Relaxed point defects in CuZn2GaSe4 (I-42m)

Each is one defect in a periodic cell, named by the atoms that it adds and removes. Nearby atoms may have rearranged, and its site needn't be the most stable one. Unless it was free, the lattice is the bulk crystal's, which may come from another functional.

One Se vacancy (Cu6Ga6Se23Zn12, charge +2), relaxed in r2SCAN:
47
Lattice="2.8197 -8.459 -5.5986 2.8197 8.459 -5.5986 8.459 -2.8197 5.5986" pbc="T T T"
Zn 5.692 -2.87 -8.415
Se 4.219 -1.417 -7.061
Se 7.064 -4.254 -6.985
Se 9.85 -1.448 -6.968
Se 4.192 4.203 -6.965
Ga 5.63 -5.657 -5.648
Cu 8.452 -2.878 -5.619
Cu 2.846 -2.797 -5.597
Ga 5.269 -0.364 -5.251
Se 12.681 -1.426 -4.261
Se 4.217 7.041 -4.266
Se 7.096 -6.973 -4.234
Se 4.311 -4.174 -4.243
Se 9.883 -4.204 -4.231
Se 7.085 -1.449 -4.229
Se 4.184 1.437 -4.214
Se 9.865 1.361 -4.226
Se 7.009 4.207 -4.233
Zn 6.014 -8.767 -3.173
Zn 2.505 -5.254 -3.188
Zn 8.528 -5.61 -2.778
Zn 11.223 -2.758 -2.799
Zn 2.769 0 -2.766
Zn 8.436 0.016 -2.77
Zn 5.672 2.783 -2.764
Zn 11.245 2.827 -2.803
Zn 8.466 5.597 -2.812
Zn 5.671 -2.805 -2.717
Se 9.897 -7.036 -1.366
Se 7.094 -4.222 -1.384
Se 4.233 -1.388 -1.364
Se 9.845 -1.399 -1.362
Se 1.376 1.414 -1.376
Se 9.874 4.231 -1.366
Se 7.047 1.393 -1.349
Ga 8.458 -8.453 -0.06
Ga 2.824 -2.834 -0.052
Ga 8.466 -2.808 0.03
Cu 5.63 0.002 0.025
Cu 11.222 -0.008 -0.007
Ga 8.467 2.826 0.004
Cu 5.971 -5.326 0.327
Se 9.88 -4.244 1.382
Se 7.033 -1.408 1.386
Se 9.88 1.412 1.372
Zn 8.454 0.009 2.779
Cu 8.458 -2.814 5.576

One Se vacancy (Cu6Ga6Se23Zn12, charge -2), relaxed in r2SCAN:
47
Lattice="2.8197 -8.459 -5.5986 2.8197 8.459 -5.5986 8.459 -2.8197 5.5986" pbc="T T T"
Zn 5.555 -2.734 -8.385
Se 9.683 -1.228 -7.098
Se 4.394 4.01 -7.071
Se 7.047 -4.159 -6.987
Se 4.374 -1.252 -6.912
Cu 2.91 -2.721 -5.667
Ga 11.23 -0.04 -5.657
Ga 6.197 0.591 -5.685
Ga 5.658 -5.572 -5.626
Cu 8.487 -2.731 -5.628
Cu 2.877 2.83 -5.601
Ga 5.569 5.562 -5.639
Cu 8.565 2.896 -5.348
Se 7.049 -7.052 -4.291
Se 4.193 -4.238 -4.254
Se 12.642 -1.418 -4.26
Se 4.2 7.013 -4.28
Se 9.856 -4.201 -4.248
Se 7.054 -1.455 -4.182
Se 9.855 1.323 -4.168
Se 4.164 1.395 -4.164
Se 6.991 4.206 -4.186
Zn 5.111 -7.948 -2.897
Zn 3.375 -6.229 -2.88
Zn 8.444 -5.658 -2.852
Zn 11.341 -2.888 -2.768
Zn 5.625 -2.837 -2.844
Zn 2.798 0.004 -2.777
Zn 11.348 2.673 -2.751
Zn 5.522 2.778 -2.775
Zn 8.339 5.684 -2.75
Zn 8.43 -0.145 -2.747
Se 9.868 -7.017 -1.373
Se 6.993 -4.306 -1.364
Se 4.204 -1.463 -1.366
Se 1.372 1.423 -1.358
Se 7.038 1.39 -1.386
Se 9.841 4.185 -1.422
Se 9.883 -1.473 -1.301
Ga 8.435 -2.886 0.03
Cu 5.639 -0.043 -0.028
Ga 8.434 2.807 0.003
Cu 11.212 5.61 -0.012
Se 9.86 -4.29 1.401
Se 7.018 -1.441 1.393
Se 9.873 1.407 1.355
Zn 8.45 0.012 2.792

One Se vacancy (Cu6Ga6Se23Zn12, charge +1, atomic moments summing to 0.6 μB), relaxed in r2SCAN:
47
Lattice="2.8197 -8.459 -5.5986 2.8197 8.459 -5.5986 8.459 -2.8197 5.5986" pbc="T T T"
Zn 5.606 -2.829 -8.368
Se 7.041 -4.232 -6.969
Se 9.838 -1.458 -6.952
Se 4.231 -1.409 -6.961
Se 4.181 4.197 -6.947
Ga 5.618 -5.657 -5.651
Ga 5.741 0.103 -5.697
Cu 8.414 -2.856 -5.565
Cu 2.828 -2.82 -5.587
Se 7.079 -6.99 -4.228
Se 4.28 -4.207 -4.229
Se 9.87 -4.22 -4.229
Se 7.055 -1.409 -4.236
Se 12.669 -1.445 -4.244
Se 4.221 1.396 -4.233
Se 9.86 1.356 -4.213
Se 6.999 4.204 -4.213
Se 4.205 7.03 -4.246
Zn 5.954 -8.736 -3.112
Zn 2.528 -5.329 -3.115
Zn 8.505 -5.61 -2.772
Zn 11.264 -2.851 -2.755
Zn 5.658 -2.763 -2.781
Zn 2.824 -0.01 -2.821
Zn 8.422 -0.047 -2.776
Zn 5.583 2.773 -2.785
Zn 11.243 2.822 -2.793
Zn 8.46 5.596 -2.804
Se 9.884 -7.05 -1.367
Se 7.059 -4.21 -1.393
Se 4.226 -1.4 -1.36
Se 9.872 -1.415 -1.355
Se 1.393 1.384 -1.391
Se 7.031 1.396 -1.376
Se 9.859 4.217 -1.349
Ga 8.452 -8.462 -0.041
Ga 2.823 -2.837 -0.037
Ga 8.467 -2.813 0.017
Cu 5.631 0.004 0.015
Cu 11.25 -0.043 0.047
Ga 8.44 2.792 0.016
Cu 5.939 -5.349 0.313
Se 9.864 -4.252 1.384
Se 7.028 -1.416 1.385
Se 9.872 1.399 1.38
Zn 8.458 -0.009 2.791
Cu 8.46 -2.817 5.58

One Se vacancy (Cu6Ga6Se23Zn12, charge -1, atomic moments summing to 0.7 μB), loosely relaxed in r2SCAN:
47
Lattice="2.8197 -8.459 -5.5986 2.8197 8.459 -5.5986 8.459 -2.8197 5.5986" pbc="T T T"
Zn 5.58 -2.79 -8.414
Zn 8.001 0.433 -8.336
Zn 6.128 2.261 -8.263
Se 4.4 4.061 -7.053
Se 7.039 -4.206 -6.99
Se 9.71 -1.244 -7.046
Se 4.23 -1.413 -6.942
Ga 5.844 0.277 -5.885
Ga 5.65 -5.611 -5.604
Cu 2.841 -2.853 -5.568
Cu 8.468 -2.762 -5.633
Ga 11.263 -0.048 -5.61
Cu 2.861 2.849 -5.637
Ga 5.597 5.605 -5.622
Se 9.836 -4.225 -4.267
Se 7.022 -1.386 -4.288
Se 4.208 1.408 -4.251
Se 7.013 -7.066 -4.221
Se 4.197 -4.312 -4.178
Se 12.695 -1.433 -4.199
Se 9.867 1.365 -4.19
Se 7.02 4.219 -4.199
Se 4.212 7.047 -4.227
Zn 5.607 -2.784 -2.884
Zn 8.462 -5.674 -2.834
Zn 11.294 -2.888 -2.805
Zn 8.4 -0.079 -2.802
Zn 2.834 0.01 -2.821
Zn 11.351 2.722 -2.759
Zn 5.568 2.773 -2.8
Zn 8.364 5.7 -2.756
Se 9.867 -7.057 -1.363
Se 7.055 -4.203 -1.431
Se 4.219 -1.424 -1.37
Se 9.879 -1.426 -1.372
Se 1.407 1.406 -1.379
Se 7.027 1.394 -1.378
Se 9.862 4.217 -1.409
Ga 8.464 -2.82 0.008
Cu 5.618 -0.005 0.005
Ga 8.449 2.818 -0.015
Cu 11.255 5.629 -0.004
Cu 5.934 -5.364 0.272
Se 9.869 1.395 1.337
Se 9.864 -4.256 1.386
Se 7.026 -1.419 1.387
Zn 8.467 -0.004 2.797

One Zn vacancy (Cu6Ga6Se24Zn11, charge -2), loosely relaxed in r2SCAN:
47
Lattice="2.8197 -8.459 -5.5986 2.8197 8.459 -5.5986 8.459 -2.8197 5.5986" pbc="T T T"
Zn 5.638 -2.79 -8.397
Zn 8.408 0.062 -8.33
Se 7.06 -4.227 -6.983
Se 4.219 -1.416 -6.958
Se 9.861 -1.404 -6.986
Se 6.96 1.462 -7.039
Se 4.312 4.175 -7.05
Cu 8.416 2.751 -5.651
Cu 2.87 2.883 -5.652
Ga 5.603 -5.572 -5.557
Cu 8.463 -2.814 -5.601
Cu 14.025 -2.756 -5.56
Ga 5.718 0.022 -5.647
Ga 5.545 5.618 -5.643
Cu 2.885 -2.868 -5.548
Ga 11.318 -0.075 -5.543
Se 7.046 4.238 -4.253
Se 7.048 -7.052 -4.231
Se 4.172 -4.326 -4.156
Se 9.866 -4.231 -4.211
Se 7.054 -1.427 -4.206
Se 4.239 1.404 -4.246
Se 9.87 1.416 -4.236
Se 4.217 7.082 -4.225
Se 12.755 -1.314 -4.14
Zn 5.567 -2.867 -2.866
Zn 11.356 -2.779 -2.864
Zn 8.448 -5.664 -2.789
Zn 2.834 0.004 -2.807
Zn 8.487 -0.008 -2.814
Zn 5.641 2.825 -2.829
Zn 8.435 5.627 -2.804
Zn 11.319 2.754 -2.732
Se 9.869 -7.058 -1.354
Se 7.029 -4.236 -1.381
Se 4.229 -1.415 -1.365
Se 9.892 -1.415 -1.369
Se 1.416 1.409 -1.374
Se 7.052 1.408 -1.384
Se 9.873 4.236 -1.373
Ga 8.47 -2.839 -0.018
Cu 5.636 0.001 -0.002
Ga 8.46 2.831 0.001
Se 9.87 -4.242 1.378
Se 7.052 -1.42 1.37
Se 9.876 1.406 1.37
Zn 8.458 -0.003 2.815

One Zn vacancy (Cu6Ga6Se24Zn11, charge -1, atomic moments summing to 0.8 μB), loosely relaxed in r2SCAN:
47
Lattice="2.8197 -8.459 -5.5986 2.8197 8.459 -5.5986 8.459 -2.8197 5.5986" pbc="T T T"
Zn 5.639 -2.797 -8.395
Zn 8.415 0.055 -8.352
Se 7.06 -4.224 -6.979
Se 4.214 -1.418 -6.963
Se 9.853 -1.41 -6.989
Se 6.986 1.461 -7.023
Se 4.286 4.176 -7.047
Ga 5.701 0.023 -5.652
Ga 5.555 5.611 -5.652
Ga 5.6 -5.569 -5.566
Cu 8.465 -2.813 -5.594
Ga 11.323 -0.082 -5.568
Cu 8.421 2.756 -5.636
Cu 2.876 2.888 -5.633
Cu 2.897 -2.869 -5.536
Cu 14.026 -2.756 -5.541
Se 7.046 -7.05 -4.232
Se 9.866 -4.233 -4.218
Se 7.049 -1.425 -4.213
Se 4.233 1.402 -4.236
Se 9.872 1.405 -4.242
Se 7.048 4.237 -4.242
Se 4.214 7.074 -4.224
Se 4.168 -4.338 -4.138
Se 12.751 -1.31 -4.132
Zn 5.565 -2.861 -2.871
Zn 11.344 -2.782 -2.871
Zn 8.453 -5.663 -2.795
Zn 2.829 0.003 -2.799
Zn 8.479 -0.012 -2.815
Zn 5.637 2.824 -2.823
Zn 11.309 2.77 -2.757
Zn 8.443 5.636 -2.809
Se 9.879 -7.054 -1.355
Se 7.03 -4.238 -1.385
Se 4.229 -1.413 -1.361
Se 9.898 -1.408 -1.37
Se 1.408 1.408 -1.367
Se 7.049 1.405 -1.385
Se 9.879 4.246 -1.368
Ga 8.473 -2.836 -0.029
Cu 5.637 0.004 0.002
Ga 8.461 2.829 -0.008
Se 9.876 -4.241 1.379
Se 7.056 -1.418 1.366
Se 9.876 1.409 1.37
Zn 8.463 -0.006 2.809

One Ga vacancy (Cu6Ga5Se24Zn12, charge -3), loosely relaxed in r2SCAN:
47
Lattice="2.8197 -8.459 -5.5986 2.8197 8.459 -5.5986 8.459 -2.8197 5.5986" pbc="T T T"
Cu 5.623 -0.004 -11.166
Zn 8.381 0.118 -8.352
Zn 5.515 -2.752 -8.327
Se 7.044 -4.203 -6.97
Se 9.848 -1.405 -6.992
Se 4.241 4.22 -6.982
Se 4.293 -1.336 -6.905
Se 6.991 1.344 -6.906
Cu 8.412 2.767 -5.661
Ga 5.637 -5.598 -5.595
Ga 11.262 -0.027 -5.58
Cu 8.405 -2.763 -5.535
Cu 2.888 2.778 -5.529
Se 7.066 -7.053 -4.252
Se 6.993 -1.343 -4.29
Se 4.291 1.341 -4.289
Se 4.224 -4.194 -4.232
Se 9.856 -4.224 -4.247
Se 12.686 -1.402 -4.195
Se 9.856 1.399 -4.211
Se 7.042 4.213 -4.218
Se 4.227 7.038 -4.209
Zn 5.765 -2.76 -2.874
Zn 8.417 -0.151 -2.852
Zn 2.891 0.124 -2.853
Zn 5.495 2.76 -2.854
Zn 8.454 -5.63 -2.808
Zn 11.289 2.806 -2.801
Zn 8.433 5.632 -2.8
Zn 2.965 -5.693 -2.745
Zn 11.34 -2.941 -2.734
Se 9.855 -7.059 -1.367
Se 7.045 -4.246 -1.356
Se 4.231 -1.421 -1.392
Se 9.908 -1.415 -1.356
Se 1.392 1.411 -1.352
Se 7.058 1.411 -1.421
Se 9.859 4.219 -1.36
Cu 11.314 -5.588 -0.095
Ga 2.821 -2.809 0
Ga 8.497 -2.837 -0.017
Cu 5.657 -0.001 -0.049
Ga 8.426 2.786 0.007
Se 9.89 -4.23 1.392
Se 7.052 -1.419 1.367
Se 9.878 1.397 1.358
Zn 8.468 0.005 2.8

One Ga vacancy (Cu6Ga5Se24Zn12, charge -2, atomic moments summing to 0.8 μB), relaxed in r2SCAN:
47
Lattice="2.8197 -8.459 -5.5986 2.8197 8.459 -5.5986 8.459 -2.8197 5.5986" pbc="T T T"
Cu 5.626 0.001 -11.165
Zn 5.521 -2.739 -8.33
Se 7.036 -4.2 -6.969
Se 9.854 -1.398 -7.002
Se 4.243 4.214 -6.983
Se 4.284 -1.34 -6.901
Se 6.988 1.338 -6.894
Cu 8.422 2.761 -5.675
Ga 5.635 -5.608 -5.594
Cu 8.425 -2.764 -5.552
Ga 11.272 -0.021 -5.591
Ga 5.632 5.648 -5.591
Cu 2.87 2.783 -5.543
Se 7.011 -1.376 -4.259
Se 4.273 1.359 -4.261
Se 7.064 -7.054 -4.25
Se 4.215 -4.204 -4.233
Se 9.857 -4.22 -4.246
Se 12.688 -1.4 -4.201
Se 9.864 1.411 -4.221
Se 7.046 4.209 -4.226
Se 4.225 7.045 -4.207
Zn 8.429 -0.104 -2.852
Zn 5.558 -8.335 -2.756
Zn 8.451 -5.635 -2.81
Zn 5.718 -2.779 -2.85
Zn 2.88 0.091 -2.827
Zn 5.527 2.783 -2.841
Zn 8.436 5.628 -2.809
Zn 2.959 -5.705 -2.746
Zn 11.353 -2.93 -2.749
Se 9.861 -7.054 -1.373
Se 7.044 -4.245 -1.364
Se 4.23 -1.423 -1.379
Se 9.904 -1.419 -1.371
Se 1.393 1.408 -1.354
Se 7.052 1.405 -1.418
Se 9.865 4.225 -1.365
Cu 11.317 -5.594 -0.089
Ga 8.488 -2.836 -0.016
Cu 5.653 -0.001 -0.038
Ga 8.437 2.791 -0.016
Se 9.891 -4.232 1.386
Se 7.049 -1.419 1.364
Se 9.878 1.397 1.367
Zn 8.473 -5.648 2.795
Zn 8.462 -0.006 2.803

One interstitial Se atom (Cu6Ga6Se25Zn12, charge -2), loosely relaxed in r2SCAN:
49
Lattice="2.8197 -8.459 -5.5986 2.8197 8.459 -5.5986 8.459 -2.8197 5.5986" pbc="T T T"
Zn 8.368 -0.023 -8.415
Zn 5.63 2.719 -8.38
Se 6.853 -4.077 -7.025
Se 9.886 -1.334 -7.034
Se 4.265 4.183 -6.996
Se 7.076 1.399 -6.904
Se 4.094 -0.945 -6.373
Cu 8.188 -2.467 -5.84
Cu 3.22 2.343 -5.821
Ga 5.62 -5.621 -5.603
Cu 2.864 -2.766 -5.469
Cu 8.45 2.808 -5.534
Ga 5.769 0.082 -5.285
Se 9.283 -4.147 -4.599
Se 4.214 6.968 -4.274
Se 6.987 -7.079 -4.226
Se 4.221 -4.267 -4.172
Se 12.632 -1.43 -4.248
Se 9.874 1.408 -4.181
Se 7.058 4.237 -4.173
Se 7.146 -1.36 -4.034
Se 4.408 1.521 -3.939
Zn 2.792 5.173 -3.318
Se 11.968 -5.058 -3.158
Zn 10.913 -2.927 -3.206
Zn 8.442 -5.585 -2.858
Zn 5.668 -2.851 -2.774
Zn 2.836 0.045 -2.796
Zn 8.495 5.622 -2.769
Zn 11.217 2.831 -2.707
Zn 8.513 0.063 -2.622
Zn 5.685 2.999 -2.544
Se 9.903 -1.56 -1.482
Se 9.92 -6.987 -1.39
Se 4.248 -1.42 -1.379
Se 7.032 -4.268 -1.313
Se 1.384 1.391 -1.331
Se 7.062 1.46 -1.268
Se 9.798 4.19 -1.304
Ga 8.503 -8.391 -0.027
Ga 2.856 -2.846 -0.022
Ga 8.471 -2.825 0.017
Cu 5.628 0.001 0.01
Cu 11.244 5.609 0.003
Ga 8.451 2.78 0.276
Se 10.03 0.744 0.956
Se 7.031 -1.417 1.387
Se 9.81 -4.227 1.487
Zn 8.562 0.023 2.732

One interstitial Se atom (Cu6Ga6Se25Zn12, charge -1, atomic moments summing to 0.7 μB), relaxed in r2SCAN:
49
Lattice="2.8197 -8.459 -5.5986 2.8197 8.459 -5.5986 8.459 -2.8197 5.5986" pbc="T T T"
Zn 8.421 -0.045 -8.443
Zn 5.632 2.735 -8.403
Se 6.926 -4.142 -7.005
Se 9.886 -1.368 -7.03
Se 7.074 1.374 -6.963
Se 4.27 4.184 -7.003
Se 3.87 -0.911 -6.28
Cu 8.261 -2.575 -5.796
Cu 3.114 2.426 -5.814
Ga 5.625 -5.642 -5.608
Cu 8.444 2.787 -5.571
Cu 2.766 -2.841 -5.403
Ga 5.756 0.085 -5.399
Se 9.407 -4.169 -4.49
Se 12.647 -1.421 -4.262
Se 4.26 6.975 -4.309
Se 7.015 -7.074 -4.234
Se 4.232 -4.273 -4.188
Se 9.855 1.398 -4.203
Se 7.071 4.214 -4.2
Se 7.116 -1.369 -4.12
Se 4.356 1.496 -4.013
Zn 2.927 5.196 -3.28
Zn 10.974 -2.852 -3.145
Se 12.145 -4.99 -2.965
Zn 8.427 -5.616 -2.817
Zn 5.661 -2.835 -2.804
Zn 2.812 0.023 -2.792
Zn 8.49 5.605 -2.779
Zn 8.45 0.078 -2.674
Zn 11.185 2.788 -2.7
Zn 5.704 2.935 -2.604
Se 9.832 -1.507 -1.47
Se 9.905 -7.011 -1.385
Se 4.263 -1.407 -1.4
Se 1.384 1.401 -1.351
Se 7.011 -4.258 -1.339
Se 7.079 1.482 -1.266
Se 9.823 4.206 -1.291
Ga 8.476 -8.407 -0.033
Ga 2.892 -2.85 -0.045
Ga 8.436 -2.834 0.019
Cu 5.645 0.013 -0.009
Cu 11.27 5.623 0.002
Ga 8.497 2.854 0.3
Se 9.983 0.881 1.008
Se 7.016 -1.416 1.384
Se 9.756 -4.236 1.508
Zn 8.522 0.009 2.744

One interstitial Cu atom (Cu7Ga6Se24Zn12, charge +1), relaxed in r2SCAN:
49
Lattice="2.8197 -8.459 -5.5986 2.8197 8.459 -5.5986 8.459 -2.8197 5.5986" pbc="T T T"
Zn 5.63 2.834 -8.382
Zn 5.735 -2.741 -8.319
Se 4.222 -1.419 -6.955
Se 9.844 -1.389 -6.966
Se 7.052 1.416 -6.979
Se 4.205 4.225 -6.953
Se 7.065 -4.231 -6.944
Cu 2.829 -8.435 -5.605
Ga 5.645 -5.65 -5.573
Cu 2.828 -2.839 -5.593
Cu 8.448 -2.788 -5.598
Ga 5.636 0.022 -5.606
Cu 8.46 2.802 -5.609
Se 7.099 -7.073 -4.253
Se 4.171 1.42 -4.264
Se 7.051 4.216 -4.253
Se 4.23 -4.235 -4.214
Se 9.833 -4.195 -4.22
Se 7.029 -1.404 -4.229
Se 12.713 -1.39 -4.242
Se 9.879 1.427 -4.232
Se 4.233 7.079 -4.232
Zn 11.386 -2.884 -2.889
Zn 8.468 0.001 -2.872
Zn 5.538 2.879 -2.899
Zn 5.655 -8.428 -2.818
Zn 8.453 -5.655 -2.806
Zn 5.632 -2.821 -2.796
Zn 2.844 -0.01 -2.785
Zn 11.283 2.814 -2.789
Zn 8.351 5.576 -2.726
Se 9.87 -7.037 -1.366
Se 7.028 -4.263 -1.39
Se 9.86 -1.491 -1.429
Se 4.26 -1.405 -1.355
Se 1.434 1.401 -1.371
Se 7.06 1.478 -1.434
Se 9.892 4.264 -1.375
Ga 8.46 -8.45 -0.002
Ga 8.467 -2.932 0.005
Ga 2.814 -2.804 -0.002
Cu 5.744 -0.01 -0.015
Cu 8.466 -0.02 0.004
Cu 11.164 0.015 -0.022
Ga 8.452 2.921 -0.002
Se 9.908 -4.265 1.397
Se 7.06 -1.489 1.421
Se 9.855 1.487 1.425
Zn 8.46 -0.008 2.872

One interstitial Zn atom (Cu6Ga6Se24Zn13, charge +2), relaxed in r2SCAN:
49
Lattice="2.8197 -8.459 -5.5986 2.8197 8.459 -5.5986 8.459 -2.8197 5.5986" pbc="T T T"
Zn 5.636 2.848 -8.371
Zn 5.79 -2.709 -8.28
Se 4.207 -1.431 -6.966
Se 9.839 -1.369 -6.966
Se 7.043 1.413 -6.984
Se 7.077 -4.242 -6.94
Se 4.197 4.222 -6.94
Cu 2.824 -8.416 -5.594
Ga 5.664 -5.66 -5.558
Cu 2.854 -2.866 -5.58
Cu 8.438 -2.762 -5.614
Ga 5.612 0.032 -5.629
Cu 8.452 2.785 -5.619
Se 7.117 -7.091 -4.255
Se 6.99 -1.41 -4.257
Se 4.142 1.411 -4.271
Se 7.059 4.21 -4.255
Se 4.25 -4.247 -4.207
Se 9.806 -4.157 -4.217
Se 12.718 -1.372 -4.237
Se 9.886 1.44 -4.241
Se 4.23 7.083 -4.239
Zn 8.451 -0.004 -2.984
Zn 5.481 2.908 -2.954
Zn 11.423 -2.895 -2.924
Zn 5.649 -8.421 -2.825
Zn 8.461 -5.674 -2.817
Zn 5.632 -2.826 -2.789
Zn 2.858 -0.026 -2.769
Zn 11.284 2.803 -2.778
Zn 8.305 5.568 -2.695
Se 7.021 -4.296 -1.404
Se 9.815 -1.497 -1.43
Se 1.46 1.388 -1.351
Se 7.089 1.495 -1.448
Se 9.905 4.296 -1.385
Se 9.867 -7.026 -1.348
Se 4.279 -1.411 -1.339
Ga 8.46 -8.447 0
Ga 8.477 -3.041 0.006
Ga 2.814 -2.805 0
Cu 5.794 -0.018 -0.012
Zn 8.456 0.002 -0.007
Cu 11.121 0.026 -0.011
Ga 8.44 3.015 -0.007
Se 9.935 -4.301 1.415
Se 7.115 -1.51 1.427
Se 9.809 1.512 1.435
Zn 8.466 -0.014 2.974

One interstitial Ga atom (Cu6Ga7Se24Zn12, charge +3), relaxed in r2SCAN:
49
Lattice="2.8197 -8.459 -5.5986 2.8197 8.459 -5.5986 8.459 -2.8197 5.5986" pbc="T T T"
Zn 5.91 -2.794 -8.358
Zn 8.456 -0.017 -8.352
Se 9.888 -1.451 -6.962
Se 4.361 -1.309 -6.984
Se 7.063 1.443 -6.976
Se 7.097 -4.272 -6.881
Se 4.205 4.268 -6.948
Cu 8.358 -2.693 -5.659
Cu 2.946 2.737 -5.672
Ga 5.58 -5.662 -5.591
Ga 11.143 -0.101 -5.429
Ga 5.779 0.169 -5.422
Se 6.992 -7.111 -4.27
Se 4.181 -4.205 -4.274
Se 9.95 -4.26 -4.159
Se 7.073 -1.39 -4.156
Se 12.761 -1.385 -4.23
Se 9.83 1.449 -4.204
Se 7.052 4.218 -4.225
Se 4.265 7.09 -4.249
Se 4.219 1.438 -4.149
Zn 8.219 -5.681 -2.827
Zn 2.808 -5.571 -2.762
Zn 5.585 -2.815 -2.821
Zn 2.814 -0.066 -2.818
Zn 8.47 0.041 -2.755
Zn 5.668 2.855 -2.783
Zn 11.345 -2.585 -2.729
Ga 11.296 -5.642 -2.646
Se 9.748 -7.17 -1.439
Se 6.999 -4.218 -1.396
Se 4.227 -1.417 -1.386
Se 1.415 1.359 -1.393
Se 7.015 1.398 -1.362
Se 9.942 4.268 -1.42
Se 9.841 -1.365 -1.306
Cu 11.282 -5.658 -0.197
Ga 8.496 2.842 -0.201
Cu 5.631 -5.62 -0.016
Ga 8.443 -2.867 -0.008
Ga 2.85 -2.811 0.007
Cu 0.013 -0.004 -0.007
Cu 5.598 -0.004 -0.035
Se 9.911 -4.272 1.289
Se 6.986 -1.452 1.295
Se 9.845 1.465 1.441
Zn 8.506 -5.636 2.754
Zn 5.646 -2.856 2.77
Zn 8.402 -0.25 2.779

Se in place of one Cu atom (Cu5Ga6Se25Zn12, charge +3), loosely relaxed in r2SCAN:
48
Lattice="2.8197 -8.459 -5.5986 2.8197 8.459 -5.5986 8.459 -2.8197 5.5986" pbc="T T T"
Zn 5.541 -2.888 -8.334
Se 7.056 -4.231 -6.973
Se 4.216 -1.412 -6.974
Se 9.845 -1.439 -6.992
Se 7.038 1.395 -6.956
Se 4.215 4.2 -6.968
Cu 2.824 -2.8 -5.6
Cu 8.441 -2.812 -5.606
Ga 5.626 -0.016 -5.576
Ga 5.719 -5.549 -5.46
Se 7.088 -7.055 -4.207
Se 4.216 -4.184 -4.205
Se 9.833 -4.218 -4.233
Se 7.056 -1.419 -4.236
Se 12.545 -1.272 -4.164
Se 4.222 1.422 -4.227
Se 9.836 1.42 -4.223
Se 7.067 4.183 -4.227
Se 4.361 6.896 -4.143
Zn 2.893 -0.075 -2.864
Zn 5.685 -8.388 -2.752
Zn 8.451 -5.614 -2.775
Zn 5.673 -2.805 -2.792
Zn 8.458 -0.042 -2.811
Zn 5.631 2.799 -2.795
Zn 2.897 -5.596 -2.749
Zn 11.206 -2.889 -2.743
Se 9.879 -7.013 -1.362
Se 7.05 -4.218 -1.369
Se 4.265 -1.394 -1.372
Se 9.877 -1.4 -1.37
Se 7.045 1.384 -1.4
Se 1.526 1.533 -1.44
Se 9.765 4.101 -1.443
Ga 8.356 -8.366 -0.11
Ga 2.922 -2.906 -0.094
Cu 5.652 -5.641 -0.047
Ga 8.469 -2.816 -0.01
Cu 5.649 0.01 -0.003
Cu 11.281 -0.029 -0.01
Ga 8.359 2.721 0.103
Se 9.881 -4.226 1.365
Se 7.048 -1.408 1.359
Se 9.88 1.361 1.368
Zn 8.55 -5.706 2.718
Zn 5.59 -2.761 2.714
Zn 8.358 0.051 2.756
Se 8.452 -2.803 5.577

Se in place of one Cu atom (Cu5Ga6Se25Zn12, charge +1), loosely relaxed in r2SCAN:
48
Lattice="2.8197 -8.459 -5.5986 2.8197 8.459 -5.5986 8.459 -2.8197 5.5986" pbc="T T T"
Zn 5.547 -2.897 -8.398
Se 7.106 -4.184 -7.006
Se 4.211 -1.419 -7.007
Se 9.886 -1.42 -6.992
Se 7.028 1.405 -6.99
Se 4.174 4.217 -6.97
Cu 8.481 -2.784 -5.613
Ga 5.633 -0.017 -5.618
Ga 5.758 -5.526 -5.541
Se 3.326 -7.96 -5.167
Se 9.84 -4.253 -4.274
Se 7.043 -1.428 -4.255
Se 4.199 1.381 -4.252
Se 7.082 -7.05 -4.228
Se 4.23 -4.195 -4.235
Se 9.807 1.412 -4.239
Se 7.051 4.158 -4.249
Se 12.516 -1.221 -4.093
Se 4.414 6.88 -4.098
Zn 2.866 -0.135 -2.889
Zn 5.701 -8.403 -2.753
Zn 2.853 -5.56 -2.759
Zn 8.467 -5.624 -2.803
Zn 11.194 -2.897 -2.797
Zn 5.656 -2.814 -2.803
Zn 8.426 -0.027 -2.816
Zn 5.623 2.768 -2.82
Zn 11.195 2.807 -2.788
Zn 8.439 5.545 -2.791
Se 1.6 1.578 -1.497
Se 9.872 -7.032 -1.366
Se 7.036 -4.243 -1.391
Se 4.233 -1.433 -1.363
Se 9.842 -1.433 -1.384
Se 6.977 1.328 -1.392
Se 9.788 4.146 -1.378
Ga 8.37 -8.392 -0.067
Ga 2.865 -2.929 -0.074
Ga 8.397 2.759 -0.068
Cu 5.634 -5.658 -0.042
Cu 11.278 -5.62 -0.008
Ga 8.442 -2.838 -0.004
Cu 5.621 -0.048 0.028
Cu 11.249 -0.041 -0.019
Se 9.83 1.361 1.339
Se 9.827 -4.28 1.369
Se 7.004 -1.469 1.385
Zn 8.34 0.026 2.73

Se in place of one Zn atom (Cu6Ga6Se25Zn11, charge +1, atomic moments summing to 0.8 μB), relaxed in r2SCAN:
48
Lattice="2.8197 -8.459 -5.5986 2.8197 8.459 -5.5986 8.459 -2.8197 5.5986" pbc="T T T"
Zn 5.663 -2.823 -8.409
Se 5.227 2.47 -7.972
Se 7.087 -4.21 -7.003
Se 4.256 -1.4 -6.995
Se 9.873 -1.406 -6.991
Se 7.208 1.295 -6.831
Se 4.037 4.44 -6.831
Ga 5.654 -5.59 -5.621
Cu 2.869 -2.819 -5.634
Cu 8.477 -2.813 -5.629
Cu 2.807 2.823 -5.568
Ga 5.663 -0.073 -5.526
Se 12.615 -1.539 -4.353
Se 7.067 -7.038 -4.269
Se 4.236 -4.199 -4.29
Se 9.845 -4.249 -4.254
Se 7.086 -1.474 -4.192
Se 4.252 1.412 -4.236
Se 9.893 1.397 -4.196
Se 7.064 4.234 -4.246
Se 4.221 7.098 -4.217
Zn 5.702 -8.46 -2.863
Zn 8.447 -5.648 -2.82
Zn 5.625 -2.879 -2.813
Zn 11.215 -2.874 -2.796
Zn 2.834 0.013 -2.804
Zn 8.459 -0.028 -2.792
Zn 5.658 2.825 -2.811
Se 9.887 -7.032 -1.397
Se 7.06 -4.242 -1.378
Se 4.256 -1.4 -1.395
Se 9.89 -1.406 -1.37
Se 1.434 1.429 -1.397
Se 7.064 1.41 -1.402
Se 9.852 4.269 -1.378
Ga 8.443 -8.402 -0.059
Cu 0.049 0.001 -0.072
Cu 5.71 -5.634 0.04
Ga 8.46 -2.807 -0.013
Ga 2.869 -2.737 0.038
Cu 5.657 0.011 -0.036
Ga 8.461 2.815 -0.014
Se 9.906 -4.208 1.337
Se 7.049 -1.392 1.352
Se 9.86 1.416 1.39
Zn 8.423 -5.521 2.718
Zn 5.643 -2.798 2.768
Zn 8.458 -0.016 2.795
